Relaxed surfaces of CrZrCuSe4 (P4122)

Miller indices refer to the conventional cell with roughly a = 7.6 Å, c = 10.7 Å. A slab's termination, or an adsorbate's site, needn't be the most stable one. Unless it was free, the lattice is the bulk crystal's, which may come from another functional.

A (110) slab (8 Cr, 8 Cu, 32 Se and 8 Zr atoms), relaxed in r2SCAN:
56
Lattice="10.6976 0 0 0 10.6972 0 0 0 25.6976" pbc="T T F"
Se 4.021 2.87 8.632
Se 1.451 5.33 8.727
Se 9.202 7.965 8.662
Se 6.792 10.552 8.658
Se 9.479 2.511 8.771
Se 6.453 5.541 8.762
Se 4.164 7.899 8.75
Se 1.329 0.056 8.916
Cr 3.918 5.328 9.095
Cr 6.747 8.11 9.092
Zr 1.485 2.757 9.163
Zr 9.375 10.497 9.192
Cu 7.568 3.617 9.43
Cu 5.413 1.375 9.907
Cu 10.688 6.701 10.085
Zr 3.922 8.149 11.28
Zr 6.706 5.354 11.449
Cr 1.382 0 11.534
Se 3.964 0.098 11.512
Se 6.787 2.643 11.536
Cr 9.379 2.698 11.529
Se 4.004 5.431 11.531
Se 6.636 8.057 11.525
Se 9.375 5.253 11.581
Se 1.289 8.148 11.608
Se 9.532 0.155 11.712
Se 1.227 2.549 11.689
Cu 8.072 9.393 12.842
Cu 2.626 4.044 12.856
Se 1.166 5.503 13.986
Se 9.47 7.897 14.008
Se 9.408 2.8 14.089
Se 1.323 10.601 14.117
Zr 3.991 0.006 14.248
Se 6.694 0.083 14.167
Se 4.062 2.708 14.172
Cr 9.315 5.349 14.163
Se 6.734 5.447 14.186
Cr 1.319 8.047 14.168
Se 3.91 7.992 14.162
Zr 6.776 2.801 14.418
Cu 0.01 1.353 15.613
Cu 5.284 6.724 15.791
Cu 3.13 8.966 16.267
Zr 1.322 5.149 16.505
Zr 9.213 8.105 16.535
Cr 3.95 2.762 16.605
Cr 6.78 10.677 16.603
Se 9.369 5.405 16.781
Se 4.245 0.192 16.935
Se 6.533 2.55 16.947
Se 1.219 7.86 16.926
Se 1.496 2.617 17.036
Se 3.905 5.203 17.04
Se 9.246 10.679 16.97
Se 6.677 8.219 17.065
